Relaxed structures from a DFT study of H2 adsorbed on Si-terminated CoSi2(111) precovered with 13.5 Si per nm²

They can include metastable forms and reference structures, such as a clean host or a free molecule. Learned potentials proposed many of the starting structures, and made any amorphous part.

A slab (Co36H2Si87), relaxed in rev-vdW-DF2 with the first 54 atoms held:
125
Lattice="11.3475 0 0 -5.6737 9.8272 0 0 0 30" pbc="T T F"
Si 0 2.184 6
Si 3.783 2.184 6
Si 7.565 2.184 6
Si -1.891 5.46 6
Si 1.891 5.46 6
Si 5.674 5.46 6
Si -3.782 8.735 6
Si 0 8.735 6
Si 3.783 8.735 6
Co 1.891 1.092 6.772
Co 5.674 1.092 6.772
Co 9.456 1.092 6.772
Co 0 4.368 6.772
Co 3.783 4.368 6.772
Co 7.565 4.368 6.772
Co -1.891 7.643 6.772
Co 1.891 7.643 6.772
Co 5.674 7.643 6.772
Si 0 0 7.544
Si 3.783 0 7.544
Si 7.565 0 7.544
Si -1.891 3.276 7.544
Si 1.891 3.276 7.544
Si 5.674 3.276 7.544
Si -3.783 6.552 7.544
Si 0 6.552 7.544
Si 3.783 6.552 7.544
Si 1.891 1.092 9.088
Si 5.674 1.092 9.088
Si 9.456 1.092 9.088
Si 0 4.368 9.088
Si 3.783 4.368 9.088
Si 7.565 4.368 9.088
Si -1.891 7.643 9.088
Si 1.891 7.643 9.088
Si 5.674 7.643 9.088
Co 0 0 9.861
Co 3.783 0 9.861
Co 7.565 0 9.861
Co -1.891 3.276 9.861
Co 1.891 3.276 9.861
Co 5.674 3.276 9.861
Co -3.783 6.552 9.861
Co 0 6.552 9.861
Co 3.783 6.552 9.861
Si 0 2.184 10.633
Si 3.783 2.184 10.633
Si 7.565 2.184 10.633
Si -1.891 5.46 10.633
Si 1.891 5.46 10.633
Si 5.674 5.46 10.633
Si -3.782 8.735 10.633
Si 0 8.735 10.633
Si 3.783 8.735 10.633
Si 3.799 0 12.188
Si -1.872 3.269 12.181
Si 1.909 3.27 12.179
Si 5.69 3.266 12.181
Si -3.774 6.537 12.188
Si 0.025 6.537 12.188
Si 3.796 6.539 12.179
Si -5.658 9.818 12.177
Si 1.906 9.814 12.181
Co 0.018 2.18 12.931
Co 7.579 2.176 12.931
Co 3.795 8.721 12.931
Co 3.796 2.201 12.956
Co 1.924 5.441 12.959
Co 5.666 5.439 12.956
Co -1.877 5.45 12.96
Co -3.773 8.73 12.954
Co 0.014 8.728 12.959
Si 1.91 1.097 13.71
Si 5.674 1.097 13.713
Si 9.468 1.085 13.703
Si 0.021 4.365 13.72
Si 7.561 4.365 13.713
Si -1.885 7.64 13.724
Si 1.903 7.626 13.719
Si 5.679 7.625 13.71
Si 3.79 4.363 13.807
Si 0.018 2.184 15.224
Si 7.568 2.182 15.22
Si 3.791 8.719 15.224
Si 3.792 2.213 15.267
Si 1.928 5.438 15.265
Si 5.653 5.437 15.267
Si -1.88 5.451 15.257
Si -3.771 8.729 15.255
Si 0.013 8.729 15.257
Co 1.891 1.106 16.026
Co 5.689 1.109 16.032
Co 9.462 1.088 16.031
Co 0.022 4.348 16.041
Co 7.558 4.346 16.033
Co 1.919 7.635 16.04
Co 5.662 7.637 16.025
Co -1.882 7.638 16.07
Co 3.787 4.365 16.238
Si -5.661 9.82 16.749
Si 3.785 0.003 16.771
Si -1.886 3.278 16.758
Si 0.012 6.545 16.785
Si 7.563 6.548 16.772
Si 1.892 9.821 16.757
Si 5.696 3.263 17.046
Si 1.881 3.254 17.056
Si 3.796 6.571 17.059
Si 1.879 1.076 18.311
Si 5.702 1.072 18.313
Si 9.466 1.085 18.332
Si -0.014 4.351 18.319
Si 7.596 4.353 18.314
Si 1.898 7.663 18.318
Si 5.681 7.661 18.311
Si -1.877 7.634 18.398
Si 3.791 4.364 18.52
Si 7.597 0.01 19.394
Si 11.333 0.008 19.385
Si 3.79 0.081 19.394
Si 9.463 3.241 19.394
Si 0.082 6.505 19.404
Si 7.497 6.504 19.396
H 3.783 6.605 21.26
H 3.78 7.277 21.602

A slab (Co36H2Si87), relaxed in rev-vdW-DF2 with the first 54 atoms held:
125
Lattice="11.3475 0 0 -5.6737 9.8272 0 0 0 30" pbc="T T F"
Si 0 2.184 6
Si 3.783 2.184 6
Si 7.565 2.184 6
Si -1.891 5.46 6
Si 1.891 5.46 6
Si 5.674 5.46 6
Si -3.782 8.735 6
Si 0 8.735 6
Si 3.783 8.735 6
Co 1.891 1.092 6.772
Co 5.674 1.092 6.772
Co 9.456 1.092 6.772
Co 0 4.368 6.772
Co 3.783 4.368 6.772
Co 7.565 4.368 6.772
Co -1.891 7.643 6.772
Co 1.891 7.643 6.772
Co 5.674 7.643 6.772
Si 0 0 7.544
Si 3.783 0 7.544
Si 7.565 0 7.544
Si -1.891 3.276 7.544
Si 1.891 3.276 7.544
Si 5.674 3.276 7.544
Si -3.783 6.552 7.544
Si 0 6.552 7.544
Si 3.783 6.552 7.544
Si 1.891 1.092 9.088
Si 5.674 1.092 9.088
Si 9.456 1.092 9.088
Si 0 4.368 9.088
Si 3.783 4.368 9.088
Si 7.565 4.368 9.088
Si -1.891 7.643 9.088
Si 1.891 7.643 9.088
Si 5.674 7.643 9.088
Co 0 0 9.861
Co 3.783 0 9.861
Co 7.565 0 9.861
Co -1.891 3.276 9.861
Co 1.891 3.276 9.861
Co 5.674 3.276 9.861
Co -3.783 6.552 9.861
Co 0 6.552 9.861
Co 3.783 6.552 9.861
Si 0 2.184 10.633
Si 3.783 2.184 10.633
Si 7.565 2.184 10.633
Si -1.891 5.46 10.633
Si 1.891 5.46 10.633
Si 5.674 5.46 10.633
Si -3.782 8.735 10.633
Si 0 8.735 10.633
Si 3.783 8.735 10.633
Si 3.799 -0.001 12.188
Si -1.872 3.269 12.181
Si 1.909 3.27 12.179
Si 5.69 3.266 12.181
Si -3.774 6.537 12.188
Si 0.025 6.537 12.188
Si 3.796 6.539 12.179
Si -5.657 9.818 12.177
Si 1.906 9.813 12.181
Co 0.019 2.18 12.931
Co 7.579 2.176 12.931
Co 3.795 8.721 12.931
Co 3.796 2.201 12.956
Co 1.924 5.441 12.959
Co 5.666 5.439 12.956
Co -1.877 5.45 12.959
Co -3.773 8.73 12.954
Co 0.015 8.728 12.96
Si 1.91 1.097 13.71
Si 5.674 1.097 13.713
Si 9.469 1.085 13.703
Si 0.021 4.365 13.719
Si 7.561 4.365 13.712
Si -1.885 7.639 13.724
Si 1.904 7.626 13.719
Si 5.679 7.624 13.71
Si 3.79 4.363 13.807
Si 0.019 2.184 15.224
Si 7.569 2.181 15.22
Si 3.791 8.719 15.224
Si 3.792 2.213 15.267
Si 1.928 5.438 15.265
Si 5.653 5.436 15.267
Si -1.88 5.451 15.257
Si -3.771 8.728 15.255
Si 0.013 8.729 15.257
Co 1.891 1.105 16.025
Co 5.689 1.109 16.033
Co 9.462 1.088 16.031
Co 0.022 4.347 16.04
Co 7.558 4.346 16.032
Co 1.92 7.634 16.041
Co 5.662 7.636 16.025
Co -1.882 7.638 16.07
Co 3.787 4.364 16.239
Si -5.661 9.819 16.749
Si 3.785 0.003 16.772
Si -1.886 3.278 16.757
Si 0.011 6.544 16.784
Si 7.564 6.547 16.771
Si 1.892 9.821 16.758
Si 5.696 3.263 17.046
Si 1.881 3.254 17.059
Si 3.797 6.57 17.056
Si 1.879 1.076 18.311
Si 5.701 1.072 18.314
Si 9.467 1.086 18.332
Si -0.014 4.351 18.318
Si 7.596 4.353 18.313
Si 1.898 7.663 18.319
Si 5.681 7.661 18.311
Si -1.876 7.635 18.398
Si 3.79 4.362 18.521
Si 7.598 0.011 19.394
Si 11.333 0.008 19.385
Si 3.79 0.082 19.396
Si 9.463 3.242 19.394
Si 0.081 6.503 19.404
Si 7.499 6.504 19.394
H 1.802 3.22 21.253
H 1.224 2.882 21.598

A slab (Co36H2Si87), relaxed in rev-vdW-DF2 with the first 54 atoms held:
125
Lattice="11.3475 0 0 -5.6737 9.8272 0 0 0 30" pbc="T T F"
Si 0 2.184 6
Si 3.783 2.184 6
Si 7.565 2.184 6
Si -1.891 5.46 6
Si 1.891 5.46 6
Si 5.674 5.46 6
Si -3.782 8.735 6
Si 0 8.735 6
Si 3.783 8.735 6
Co 1.891 1.092 6.772
Co 5.674 1.092 6.772
Co 9.456 1.092 6.772
Co 0 4.368 6.772
Co 3.783 4.368 6.772
Co 7.565 4.368 6.772
Co -1.891 7.643 6.772
Co 1.891 7.643 6.772
Co 5.674 7.643 6.772
Si 0 0 7.544
Si 3.783 0 7.544
Si 7.565 0 7.544
Si -1.891 3.276 7.544
Si 1.891 3.276 7.544
Si 5.674 3.276 7.544
Si -3.783 6.552 7.544
Si 0 6.552 7.544
Si 3.783 6.552 7.544
Si 1.891 1.092 9.088
Si 5.674 1.092 9.088
Si 9.456 1.092 9.088
Si 0 4.368 9.088
Si 3.783 4.368 9.088
Si 7.565 4.368 9.088
Si -1.891 7.643 9.088
Si 1.891 7.643 9.088
Si 5.674 7.643 9.088
Co 0 0 9.861
Co 3.783 0 9.861
Co 7.565 0 9.861
Co -1.891 3.276 9.861
Co 1.891 3.276 9.861
Co 5.674 3.276 9.861
Co -3.783 6.552 9.861
Co 0 6.552 9.861
Co 3.783 6.552 9.861
Si 0 2.184 10.633
Si 3.783 2.184 10.633
Si 7.565 2.184 10.633
Si -1.891 5.46 10.633
Si 1.891 5.46 10.633
Si 5.674 5.46 10.633
Si -3.782 8.735 10.633
Si 0 8.735 10.633
Si 3.783 8.735 10.633
Si 3.799 -0.001 12.188
Si -1.872 3.269 12.181
Si 1.909 3.27 12.179
Si 5.69 3.266 12.181
Si -3.774 6.537 12.188
Si 0.025 6.537 12.188
Si 3.796 6.539 12.179
Si -5.658 9.818 12.177
Si 1.906 9.813 12.181
Co 0.018 2.18 12.931
Co 7.579 2.176 12.931
Co 3.795 8.721 12.931
Co 3.796 2.201 12.956
Co 1.924 5.441 12.959
Co 5.666 5.439 12.956
Co -1.877 5.45 12.959
Co -3.773 8.73 12.954
Co 0.015 8.728 12.96
Si 1.91 1.097 13.71
Si 5.674 1.097 13.713
Si 9.468 1.085 13.703
Si 0.021 4.365 13.719
Si 7.561 4.365 13.712
Si -1.885 7.64 13.724
Si 1.904 7.626 13.719
Si 5.679 7.624 13.71
Si 3.79 4.363 13.807
Si 0.019 2.184 15.224
Si 7.568 2.182 15.22
Si 3.791 8.719 15.224
Si 3.792 2.213 15.267
Si 1.928 5.438 15.265
Si 5.653 5.437 15.267
Si -1.88 5.451 15.257
Si -3.771 8.728 15.255
Si 0.013 8.729 15.257
Co 1.891 1.105 16.025
Co 5.689 1.109 16.033
Co 9.462 1.088 16.031
Co 0.022 4.347 16.039
Co 7.557 4.346 16.032
Co 1.919 7.634 16.041
Co 5.662 7.636 16.025
Co -1.882 7.638 16.07
Co 3.787 4.365 16.239
Si -5.661 9.819 16.749
Si 3.785 0.003 16.772
Si -1.886 3.278 16.757
Si 0.011 6.544 16.784
Si 7.564 6.548 16.771
Si 1.892 9.821 16.758
Si 5.696 3.263 17.046
Si 1.881 3.254 17.059
Si 3.797 6.571 17.056
Si 1.879 1.077 18.311
Si 5.701 1.072 18.314
Si 9.467 1.086 18.332
Si -0.014 4.351 18.318
Si 7.596 4.353 18.313
Si 1.898 7.663 18.319
Si 5.681 7.661 18.311
Si -1.876 7.635 18.398
Si 3.79 4.362 18.521
Si 7.598 0.011 19.394
Si 11.333 0.008 19.385
Si 3.789 0.082 19.396
Si 9.463 3.243 19.393
Si 0.081 6.504 19.404
Si 7.498 6.504 19.394
H 1.816 3.215 21.257
H 1.229 2.888 21.597
